Relaxed structures from a DFT study of these cases:
- an O vacancy with added H near the interface of amorphous Al2O3 on amorphous InGaZnO4
- an O vacancy near the interface of amorphous Al2O3 on amorphous InGaZnO4

They can include metastable forms and reference structures, such as a clean host or a free molecule. Learned potentials proposed many of the starting structures, and made any amorphous part.

A periodic cell (Al52Ga20HIn20O157Zn20, charge +3), relaxed in r2SCAN:
270
Lattice="11 0 0 0 11 0 0 0 25.6374" pbc="T T T"
O 7.547 9.441 0.228
Ga 8.33 3.673 0.283
O 0.304 9.881 0.274
In 2.581 3.849 0.43
Zn 6.965 0.229 0.635
Zn 3.605 0.349 0.633
O 5.712 7.142 0.689
Ga 5.81 5.263 0.995
In 9.397 9.053 0.999
O 5.906 3.186 1.127
O 8.965 5.248 1.133
In 10.925 6.097 1.13
In 3.586 7.437 1.079
O 1.392 7.636 1.153
O 3.912 5.222 1.396
O 9.122 2.572 1.576
Zn 10.988 2.876 1.601
O 3.326 9.692 1.633
O 3.354 2.095 1.697
O 0.508 0.969 1.775
Zn 1.443 9.532 1.872
O 0.955 4.424 2.158
O 5.727 0.171 2.331
Ga 5.494 2.006 2.401
O 8.798 10.583 2.413
O 9.535 7.543 2.53
O 6.353 5.432 2.88
Ga 10.363 0.299 3.038
Zn 8.43 5.783 2.967
O 4.223 7.51 3.122
Zn 4.448 4.745 3.276
Ga 2.776 1.911 3.425
Zn 8.795 2.86 3.437
O 0.354 9.707 3.51
In 4.269 9.74 3.508
O 7.11 1.96 3.587
O 0.861 6.692 3.738
O 4.549 2.755 3.944
Ga 1.065 4.848 3.967
Ga 10.582 8.001 3.981
In 7.316 10.743 3.995
O 2.937 0.297 4.198
O 9.53 4.474 4.186
Zn 2.682 7.116 4.22
In 5.985 7.069 4.343
O 1.622 2.96 4.359
O 6.037 9.157 4.4
O 10.058 1.419 4.48
O 3.015 5.191 4.467
Zn 1.579 10.147 5.018
Ga 6.03 2.348 5.062
O 7.943 6.747 5.053
O 2.932 8.782 5.122
O 6.67 3.973 5.521
O 8.647 10.029 5.477
Zn 0.122 2.795 5.616
O 6.277 0.734 5.771
O 10.585 8.125 5.796
O 0.755 4.851 5.939
In 8.673 4.946 6.033
In 2.717 4.007 6.176
O 4.968 6.669 6.195
In 9.711 0.496 6.449
H 6.631 3.973 6.508
In 8.598 8.191 6.599
O 0.768 10.7 6.71
Zn 0.332 6.561 6.752
In 3.865 8.275 6.92
O 9.727 2.679 7.002
O 1.616 2.448 7.104
Zn 2.502 0.73 7.275
O 4.044 10.411 7.309
O 4.369 3.82 7.351
O 9.485 6.29 7.474
Zn 5.584 5.48 7.584
O 1.735 7.679 7.606
In 6.329 10.787 7.607
O 7.418 4.486 7.798
O 6.952 8.747 7.769
Ga 0.745 9.252 7.899
O 8.388 0.438 8.078
O 6.079 1.803 8.62
In 8.069 2.567 8.55
O 10.048 9.055 8.617
Ga 4.433 2.597 8.726
In 0.258 3.039 8.764
O 4.175 8.301 9.017
O 3.304 1.141 9.123
Zn 8.588 5.497 9.102
Ga 3.865 10.171 9.245
O 1.92 9.758 9.321
O 10.993 1.059 9.371
O 5.785 6.061 9.384
O 9.45 3.788 9.631
Zn 2.229 7.615 9.6
In 6.28 8.13 9.7
O 5.705 10.35 9.733
O 1.698 3.945 9.917
In 9.382 10.93 9.945
Zn 1.596 0.438 10.204
O 8.264 7.073 10.219
Ga 9.939 7.913 10.153
O 4.444 3.488 10.34
O 0.446 6.93 10.328
O 8.106 1.503 10.545
Zn 6.214 1.085 10.59
Ga 4.665 5.303 10.623
O 3.179 6.479 10.817
Ga 2.783 3.035 11.185
O 9.749 9.394 11.287
In 1.172 5.385 11.603
O 2.141 1.419 11.688
In 9.189 2.84 11.786
O 3.359 9.428 11.808
O 5.88 8.534 11.94
Ga 4.212 7.585 12.026
Zn 7.552 6.318 12.056
O 5.223 1.238 12.191
O 10.977 3.706 12.23
O 5.434 5.993 12.169
O 2.883 4.321 12.447
O 8.107 4.548 12.36
Zn 4.93 10.367 12.507
O 10.124 1.067 12.727
Ga 0.928 1.273 13.071
Ga 9.801 8.995 13.111
O 8.297 7.811 13.191
Ga 2.266 9.149 13.334
O 0.536 8.302 13.387
O 3.222 7.407 13.52
Zn 4.305 4.886 13.553
O 0.593 5.649 13.627
Ga 5.938 2.043 13.661
O 7.798 2.194 13.69
Ga 6.694 8.478 13.785
O 1.535 10.776 13.921
O 5.876 3.841 13.983
Al 7.742 4.088 14.039
Al 0.074 4.03 14.056
O 6.229 10.232 14.061
O 1.041 2.567 14.302
Al 0.646 7.021 14.645
O 9.497 9.973 14.605
In 9.299 1.094 14.789
O 9.435 3.811 14.802
O 7.471 5.625 14.999
O 3.156 9.291 15.088
O 5.741 7.653 15.216
O 5.315 1.483 15.348
Al 3.649 7.561 15.343
O 4.136 5.75 15.355
O 10.205 7.273 15.6
O 1.976 6.822 15.741
Al 1.985 10.474 15.673
Al 6.172 10.967 15.679
O 3.089 3.458 15.803
Al 5.846 5.75 15.832
O 0.668 4.3 16.047
Al 8.641 6.527 16.048
Al 1.424 2.556 16.064
Al 2.444 5.095 16.09
Al 9.846 9.011 16.086
O 7.819 0.34 16.207
O 2.284 1.048 16.294
O 8.191 8.291 16.341
O 10.552 1.899 16.42
Al 4.608 2.803 16.396
O 0.498 9.689 16.36
Al 9.832 3.595 16.645
O 5.769 4.141 16.745
O 5.536 9.784 16.803
Al 6.532 8.266 16.941
O 8.092 2.82 17.213
O 8.936 5.162 17.167
O 3.965 7.695 17.291
O 6.677 6.435 17.351
Al 7.299 4.33 17.606
O 2.743 10.198 17.676
Al 7.913 1.171 17.768
O 4.319 1.978 17.915
O 2.526 5.238 17.854
Al 4.198 9.338 17.857
O 1.548 2.607 18.048
Al 2.658 1.094 18.133
Al 1 9.607 18.074
Al 2.744 6.901 18.34
O 10.33 3.53 18.48
O 10.191 9.113 18.525
O 6.5 0.556 18.643
Al 1.169 4.326 18.645
O 1.391 7.98 18.577
O 9.341 0.831 18.743
Al 10.902 1.811 18.652
O 6.76 8.528 18.72
O 0.885 0.223 18.832
O 0.136 5.768 18.89
Al 7.223 6.811 19.141
Al 9.473 5.065 19.198
O 7.482 4.76 19.312
O 8.959 6.852 19.322
Al 10.709 7.459 19.27
Al 5.139 1.545 19.457
O 4.567 9.367 19.64
Al 9.496 10.316 19.642
Al 6.4 9.998 19.786
O 3.363 0.921 19.873
O 3.48 6.755 19.942
O 1.905 4.249 20.34
O 6.015 2.821 20.448
O 5.977 6.411 20.355
O 0.461 1.923 20.452
O 8.012 10.189 20.507
Al 0.988 0.206 20.716
Al 4.862 7.781 20.738
Al 6.186 4.64 20.763
O 5.591 0.376 20.88
O 9.795 4.715 20.925
O 2.099 9.776 20.863
Al 3.78 10.51 20.929
O 0.119 7.492 21.006
Al 2.974 5.485 21.051
O 10.463 10.364 21.078
Al 1.329 3.002 21.466
O 6.209 8.798 21.485
O 4.407 4.593 21.639
Al 6.628 1.669 21.794
Al 0.074 5.787 21.792
Al 1.691 8.17 21.762
O 3.626 8.204 22.022
Al 7.626 9.612 22.126
O 8.301 2.33 22.242
O 1.836 6.272 22.153
O 7.227 4.843 22.281
Al 8.914 4.172 22.368
O 1.012 0.468 22.547
O 2.716 2.451 22.503
O 0.446 3.956 22.626
O 3.894 10.925 22.752
Al 4.171 3.367 22.889
Al 10.641 10.221 22.862
O 7.035 0.097 23.019
O 9.089 9.066 22.995
O 5.64 2.396 23.115
O 9.812 5.91 23.096
Al 2.496 0.841 23.299
O 0.799 8.847 23.289
Al 4.151 7.872 23.64
Al 6.622 5.742 23.675
O 5.06 6.417 23.689
Al 9.299 7.442 23.741
Al 5.384 10.792 23.709
Al 8.726 1.668 23.846
O 10.038 0.506 24.221
O 9.36 3.491 24.224
O 7.607 7.144 24.202
Al 0.132 3.912 24.313
O 5.345 9.101 24.272
O 4.091 3.462 24.673
O 2.843 7.983 24.797
O 2.193 0.5 24.974
Al 5.745 2.609 24.974
Al 1.062 8.354 25.01
O 6.753 4.582 25.065
O 5.226 0.775 25.215
O 7.528 1.916 25.162
O 1.027 5.122 25.214
O 10.283 7.631 25.226
Al 6.545 8.177 25.189
O 0.692 2.564 25.352
Al 0.488 0.706 25.501

A periodic cell (Al52Ga20HIn20O157Zn20, charge +1), relaxed in r2SCAN:
270
Lattice="11 0 0 0 11 0 0 0 25.6374" pbc="T T T"
O 7.606 9.474 0.238
Ga 8.291 3.756 0.324
O 0.311 9.919 0.27
In 2.594 3.939 0.476
Zn 6.958 0.256 0.604
Zn 3.572 0.484 0.636
O 5.73 7.188 0.667
Ga 5.719 5.299 1.088
O 9.018 5.306 1.135
In 3.602 7.492 1.068
O 1.415 7.707 1.135
In 9.447 9.066 1.067
O 5.91 3.204 1.163
In 10.984 6.139 1.183
O 3.863 5.373 1.307
O 3.398 9.746 1.534
O 3.144 2.178 1.566
O 9.051 2.627 1.602
Zn 10.949 2.891 1.624
O 0.454 0.99 1.759
Zn 1.524 9.616 1.857
O 0.96 4.421 2.183
O 5.854 0.226 2.286
Ga 5.759 2.052 2.529
O 8.898 10.577 2.478
O 9.723 7.545 2.58
O 6.444 5.532 2.868
Zn 8.526 5.781 3.003
Ga 10.473 0.272 3.118
O 4.357 7.667 3.103
Ga 2.912 2 3.355
In 4.364 9.831 3.417
Zn 8.813 2.793 3.494
O 0.513 9.726 3.543
O 1.115 6.69 3.71
O 7.12 1.943 3.824
O 4.617 2.697 3.839
Ga 1.379 4.841 3.942
O 2.992 0.309 3.986
Zn 5.061 4.636 4
Ga 10.842 7.998 4.008
In 7.51 10.795 4.097
O 9.411 4.424 4.255
Zn 2.928 7.103 4.29
In 6.133 7.275 4.268
O 1.737 2.922 4.397
O 10.101 1.436 4.5
O 3.245 5.149 4.546
O 6.093 9.359 4.463
O 8.04 6.81 4.974
Zn 1.782 10.317 5.071
O 3.014 8.825 5.159
O 8.884 9.867 5.423
Ga 6.051 2.293 5.474
O 6.35 4.133 5.471
Zn 0.081 2.882 5.623
O 0.855 4.77 5.825
O 10.832 8.027 5.843
In 8.357 4.898 5.966
O 7.288 0.98 6.121
O 5.159 6.682 6.076
In 2.779 3.825 6.195
H 4.745 1.848 6.258
In 9.605 0.494 6.477
In 8.802 8.102 6.624
O 0.708 10.649 6.646
Zn 0.377 6.343 6.755
In 4.065 8.225 6.864
O 9.8 2.567 7.115
O 1.532 2.489 7.224
O 4.6 10.255 7.179
Zn 5.702 5.22 7.313
O 9.497 6.125 7.37
O 1.869 7.454 7.545
Ga 0.778 8.992 7.555
O 4.172 3.997 7.658
O 7.137 8.65 7.745
In 6.628 10.707 7.659
O 7.468 4.353 7.82
Zn 1.746 0.712 7.978
O 8.656 0.31 8.381
O 10.166 8.773 8.426
In 8.118 2.478 8.525
O 6.132 1.735 8.676
Ga 4.477 2.515 8.691
In 0.27 3.056 8.855
Zn 8.573 5.458 9.023
O 4.226 8.266 9.008
O 2.034 9.772 8.969
Ga 4.053 10.178 8.96
O 3.417 1.023 9.097
O 5.86 6.014 9.2
O 0.392 1.018 9.545
Zn 2.304 7.562 9.488
In 6.33 8.057 9.577
O 9.477 3.785 9.686
O 5.822 10.243 9.784
O 1.695 3.993 10.005
Ga 9.999 7.891 10.04
O 8.316 7.024 10.204
In 9.649 0.177 10.31
O 4.475 3.425 10.362
Ga 4.745 5.253 10.407
O 0.528 6.955 10.369
Zn 6.259 1.022 10.576
O 8.095 1.602 10.608
Zn 2.012 10.978 10.566
O 3.24 6.398 10.748
Ga 2.815 3.065 11.195
O 9.803 9.332 11.229
In 1.166 5.378 11.618
O 3.088 9.641 11.729
O 2.245 1.448 11.754
In 9.169 2.958 11.752
Zn 7.586 6.348 12.003
Ga 4.236 7.38 12.004
O 5.7 8.532 12.041
O 5.476 5.89 12.054
O 5.265 1.19 12.191
O 10.996 3.649 12.294
O 10.142 0.981 12.423
O 8.142 4.615 12.442
Zn 4.835 10.342 12.387
O 2.813 4.287 12.552
Ga 0.893 1.306 12.968
Ga 9.763 8.983 13.047
O 8.221 7.864 13.167
Ga 2.195 9.175 13.307
O 0.485 8.306 13.411
Zn 4.359 4.782 13.483
O 3.195 7.478 13.453
O 0.485 5.656 13.617
Ga 5.992 1.961 13.658
O 7.859 2.178 13.709
Ga 6.61 8.517 13.778
O 1.425 10.798 13.908
O 5.902 3.771 13.979
Al 0.028 4.028 14.098
Al 7.727 4.097 14.075
O 6.202 10.271 14.078
O 0.777 2.427 14.37
O 9.471 10.011 14.535
Al 0.586 7.017 14.639
In 9.333 1.111 14.81
O 9.388 3.831 14.866
O 7.418 5.64 15.018
O 3.068 9.297 15.077
O 5.687 7.672 15.229
O 4.108 5.748 15.28
Al 3.607 7.573 15.3
O 5.333 1.495 15.371
O 10.152 7.287 15.602
Al 1.899 10.493 15.638
O 1.949 6.811 15.687
Al 6.171 10.973 15.7
O 3.052 3.436 15.764
Al 5.795 5.783 15.837
O 0.659 4.301 15.995
Al 2.429 5.088 16.046
Al 9.788 9.039 16.015
Al 1.374 2.552 16.079
Al 8.586 6.545 16.063
O 7.83 0.34 16.227
O 2.233 1.046 16.297
O 8.145 8.324 16.322
Al 4.58 2.806 16.386
O 0.415 9.725 16.365
O 10.49 1.909 16.518
Al 9.757 3.603 16.686
O 5.71 4.174 16.753
O 5.494 9.796 16.808
Al 6.492 8.287 16.947
O 8.029 2.844 17.239
O 8.892 5.184 17.183
O 3.923 7.698 17.269
O 6.65 6.457 17.355
Al 7.243 4.363 17.625
O 2.694 10.202 17.68
Al 7.883 1.185 17.785
O 2.491 5.247 17.817
Al 4.147 9.344 17.849
O 4.279 1.992 17.91
O 1.519 2.635 18.038
Al 2.616 1.098 18.136
Al 0.949 9.626 18.079
Al 2.709 6.905 18.328
O 10.296 3.561 18.491
O 1.355 7.986 18.54
O 6.461 0.567 18.631
Al 10.862 1.832 18.643
O 10.175 9.139 18.584
Al 1.146 4.346 18.655
O 6.738 8.546 18.717
O 0.853 0.255 18.823
O 9.299 0.861 18.777
O 0.107 5.788 18.884
Al 9.444 5.09 19.219
Al 7.196 6.834 19.158
O 7.453 4.788 19.326
O 8.933 6.875 19.328
Al 10.686 7.481 19.28
Al 5.105 1.559 19.459
O 4.529 9.375 19.625
Al 9.462 10.344 19.67
Al 6.362 10.008 19.796
O 3.325 0.931 19.868
O 3.444 6.765 19.931
O 1.876 4.276 20.343
O 5.937 6.425 20.347
O 0.44 1.962 20.438
O 5.996 2.835 20.441
O 7.973 10.213 20.514
Al 0.959 0.24 20.716
Al 4.828 7.796 20.737
Al 6.15 4.657 20.79
O 2.056 9.795 20.845
O 5.549 0.39 20.865
O 9.77 4.742 20.941
Al 3.743 10.517 20.932
O 0.108 7.509 21.006
Al 2.948 5.507 21.061
O 10.431 10.413 21.094
Al 1.299 3.027 21.481
O 6.185 8.812 21.452
O 4.379 4.602 21.624
Al 6.608 1.681 21.809
Al 0.057 5.812 21.818
Al 1.663 8.205 21.78
O 3.605 8.253 22.009
Al 7.589 9.629 22.136
O 8.28 2.36 22.245
O 1.822 6.304 22.161
O 7.194 4.879 22.299
Al 8.88 4.217 22.392
O 0.997 0.517 22.525
O 2.701 2.487 22.495
O 0.432 3.997 22.641
O 3.861 10.949 22.745
Al 4.156 3.398 22.907
Al 10.61 10.27 22.878
O 6.979 0.115 22.99
O 9.061 9.095 22.989
O 5.625 2.43 23.11
O 9.79 5.96 23.096
Al 2.471 0.882 23.299
O 0.772 8.893 23.283
O 5.035 6.443 23.608
Al 4.152 7.911 23.632
Al 6.593 5.774 23.716
Al 5.347 10.827 23.716
Al 9.287 7.484 23.769
Al 8.732 1.746 23.865
O 10.011 0.538 24.2
O 9.319 3.559 24.213
O 7.591 7.18 24.198
Al 0.104 3.948 24.339
O 5.371 9.128 24.25
O 4.084 3.496 24.674
O 2.835 8.038 24.758
O 2.153 0.538 24.954
Al 5.727 2.647 25.002
Al 1.063 8.405 25.017
O 6.72 4.627 25.107
O 5.204 0.816 25.195
O 7.512 1.95 25.152
O 1.012 5.152 25.226
O 10.286 7.671 25.234
Al 6.572 8.232 25.211
O 0.584 2.582 25.348
Al 0.462 0.747 25.519

A periodic cell (Al52Ga20HIn20O157Zn20, charge +2, net moment 1 μB), relaxed in r2SCAN:
270
Lattice="11 0 0 0 11 0 0 0 25.6374" pbc="T T T"
O 7.549 9.453 0.201
Ga 8.322 3.693 0.291
O 0.308 9.879 0.251
In 2.572 3.851 0.448
Zn 6.984 0.242 0.658
Zn 3.606 0.372 0.658
O 5.707 7.144 0.674
Ga 5.806 5.264 1
In 9.396 9.063 0.984
O 5.901 3.187 1.117
O 8.955 5.266 1.145
In 3.582 7.442 1.08
O 1.389 7.645 1.146
In 10.929 6.1 1.154
O 3.908 5.231 1.38
O 9.117 2.585 1.567
Zn 10.987 2.87 1.59
O 3.326 9.697 1.629
O 0.486 0.961 1.749
O 3.335 2.11 1.706
Zn 1.44 9.543 1.866
O 0.953 4.413 2.149
O 5.73 0.189 2.328
Ga 5.519 2.027 2.42
O 8.776 10.606 2.374
O 9.517 7.575 2.516
O 6.342 5.423 2.87
Ga 10.347 0.296 3.021
Zn 8.429 5.818 2.986
O 4.201 7.496 3.121
Zn 4.407 4.772 3.277
Ga 2.788 1.933 3.45
Zn 8.825 2.87 3.441
O 0.343 9.713 3.497
In 4.251 9.724 3.519
O 7.126 1.984 3.586
O 0.805 6.672 3.703
O 4.56 2.77 3.948
Ga 0.88 4.817 3.989
Ga 10.563 8.012 3.978
In 7.299 10.745 3.979
O 9.674 4.48 4.142
O 2.933 0.3 4.199
Zn 2.632 7.091 4.197
In 5.987 7.047 4.343
O 1.594 2.959 4.36
O 6.036 9.138 4.374
O 10.046 1.413 4.465
O 2.969 5.191 4.455
O 7.981 6.682 5
Zn 1.567 10.147 5.017
Ga 6.047 2.369 5.075
O 2.903 8.762 5.107
O 8.638 10 5.434
O 6.755 3.975 5.497
Zn 0.173 2.701 5.657
O 6.272 0.733 5.75
O 10.588 8.135 5.794
O 0.725 4.863 5.98
In 8.789 4.883 6.041
In 2.705 4.055 6.177
O 4.981 6.666 6.192
In 9.687 0.472 6.42
H 6.712 4.017 6.487
In 8.58 8.157 6.559
O 0.763 10.716 6.71
Zn 0.338 6.584 6.776
In 3.854 8.263 6.908
O 9.696 2.746 6.962
O 1.627 2.461 7.117
Zn 2.525 0.743 7.243
O 4.378 3.828 7.335
O 4.046 10.405 7.293
O 9.481 6.305 7.478
Zn 5.603 5.471 7.576
O 1.736 7.696 7.622
In 6.324 10.787 7.592
O 7.419 4.49 7.795
O 6.958 8.749 7.752
Ga 0.751 9.276 7.91
O 8.386 0.451 8.057
In 8.066 2.573 8.541
O 6.075 1.799 8.618
O 10.06 9.075 8.643
Ga 4.432 2.606 8.71
In 0.255 3.076 8.759
O 4.173 8.302 9.014
O 3.308 1.147 9.114
Zn 8.569 5.511 9.093
Ga 3.863 10.175 9.228
O 1.926 9.775 9.335
O 10.975 1.102 9.393
O 5.801 6.068 9.382
O 9.439 3.801 9.637
Zn 2.237 7.626 9.61
In 6.286 8.139 9.684
O 5.699 10.347 9.737
O 1.701 3.957 9.933
In 9.382 10.921 9.923
Zn 1.594 0.477 10.177
O 8.269 7.08 10.232
Ga 9.947 7.92 10.163
O 4.45 3.493 10.336
O 0.459 6.942 10.353
O 8.107 1.498 10.542
Zn 6.212 1.089 10.577
Ga 4.679 5.309 10.612
O 3.189 6.476 10.824
Ga 2.794 3.04 11.185
O 9.755 9.399 11.304
In 1.182 5.385 11.609
O 2.149 1.423 11.691
In 9.194 2.842 11.762
O 3.363 9.415 11.827
Zn 7.563 6.314 12.046
Ga 4.216 7.581 12.032
O 5.882 8.532 11.959
O 5.23 1.236 12.194
O 10.975 3.71 12.234
O 5.441 5.987 12.171
O 8.112 4.543 12.372
O 2.879 4.309 12.467
Zn 4.944 10.363 12.489
O 10.126 1.081 12.749
Ga 0.935 1.276 13.069
Ga 9.802 8.989 13.115
O 8.303 7.798 13.211
Ga 2.269 9.144 13.34
O 0.539 8.299 13.408
Zn 4.313 4.889 13.545
O 3.228 7.396 13.531
O 0.601 5.643 13.643
Ga 5.938 2.04 13.665
O 7.795 2.191 13.71
Ga 6.693 8.473 13.782
O 1.537 10.777 13.925
O 5.875 3.838 13.998
Al 0.072 4.023 14.05
Al 7.746 4.079 14.045
O 6.236 10.227 14.068
O 1.04 2.565 14.312
O 9.499 9.967 14.613
Al 0.652 7.015 14.657
In 9.303 1.091 14.79
O 9.441 3.811 14.813
O 7.474 5.612 15.013
O 3.151 9.283 15.1
O 5.744 7.645 15.223
Al 3.651 7.554 15.347
O 5.317 1.477 15.355
O 4.137 5.741 15.363
O 10.211 7.266 15.616
Al 1.98 10.471 15.671
Al 6.178 10.962 15.681
O 3.09 3.449 15.815
Al 5.847 5.738 15.835
O 1.979 6.816 15.757
Al 8.645 6.521 16.05
Al 1.425 2.551 16.072
O 0.672 4.294 16.074
Al 2.449 5.087 16.096
Al 9.847 9.005 16.09
O 7.824 0.335 16.213
O 2.282 1.041 16.302
O 10.554 1.894 16.434
Al 4.611 2.795 16.401
O 8.194 8.281 16.351
O 0.497 9.687 16.367
Al 9.838 3.593 16.65
O 5.767 4.133 16.756
O 5.539 9.779 16.805
Al 6.53 8.257 16.94
O 8.093 2.818 17.219
O 8.939 5.159 17.176
O 3.969 7.691 17.296
O 6.674 6.426 17.358
Al 7.3 4.327 17.61
O 2.744 10.194 17.688
Al 7.914 1.168 17.772
O 4.32 1.97 17.92
O 2.533 5.232 17.861
Al 4.201 9.335 17.858
Al 2.658 1.088 18.139
O 1.55 2.601 18.057
Al 1.002 9.604 18.08
Al 2.745 6.898 18.339
O 10.33 3.526 18.486
O 10.191 9.109 18.531
O 6.502 0.551 18.644
Al 1.167 4.324 18.639
O 1.39 7.975 18.578
O 9.34 0.829 18.749
Al 10.902 1.807 18.652
O 6.759 8.522 18.72
O 0.883 0.22 18.835
O 0.133 5.766 18.885
Al 7.221 6.806 19.143
Al 9.472 5.061 19.199
O 7.482 4.754 19.317
O 8.957 6.849 19.327
Al 10.707 7.455 19.27
Al 5.14 1.538 19.461
O 4.567 9.363 19.64
Al 9.496 10.314 19.646
Al 6.4 9.991 19.789
O 3.361 0.916 19.879
O 3.479 6.753 19.943
O 1.898 4.25 20.339
O 6.017 2.814 20.449
O 5.973 6.404 20.353
O 0.459 1.921 20.456
O 8.012 10.186 20.509
Al 0.989 0.205 20.721
Al 4.861 7.777 20.739
Al 6.183 4.633 20.765
O 5.589 0.369 20.878
O 9.795 4.71 20.925
O 2.096 9.771 20.86
Al 3.779 10.503 20.934
Al 2.971 5.482 21.049
O 0.12 7.487 21.004
O 10.464 10.365 21.082
Al 1.326 3.003 21.467
O 6.212 8.79 21.477
O 4.402 4.584 21.631
Al 6.626 1.661 21.803
Al 0.074 5.783 21.793
Al 1.689 8.169 21.762
O 3.626 8.21 22.019
Al 7.621 9.61 22.129
O 8.299 2.329 22.245
O 1.838 6.272 22.151
O 7.224 4.842 22.279
Al 8.91 4.176 22.371
O 1.018 0.464 22.549
O 2.713 2.451 22.5
O 0.448 3.964 22.626
O 3.893 10.926 22.752
Al 4.166 3.369 22.895
Al 10.639 10.221 22.866
O 7.019 0.091 23.012
O 9.087 9.066 22.993
O 5.636 2.398 23.114
O 9.804 5.914 23.087
Al 2.499 0.845 23.305
O 0.798 8.843 23.283
Al 4.147 7.865 23.637
Al 6.617 5.744 23.674
O 5.051 6.407 23.66
Al 9.295 7.442 23.742
Al 5.378 10.788 23.721
Al 8.734 1.686 23.854
O 10.036 0.51 24.212
O 9.358 3.503 24.22
O 7.599 7.149 24.191
Al 0.133 3.92 24.316
O 5.34 9.093 24.263
O 4.081 3.458 24.675
O 2.838 7.975 24.788
O 2.201 0.505 24.978
Al 5.737 2.601 24.977
Al 1.059 8.347 25.008
O 6.753 4.592 25.064
O 5.224 0.775 25.217
O 7.526 1.921 25.157
O 1.02 5.131 25.215
O 10.281 7.627 25.22
Al 6.545 8.184 25.188
O 0.687 2.562 25.334
Al 0.49 0.706 25.495
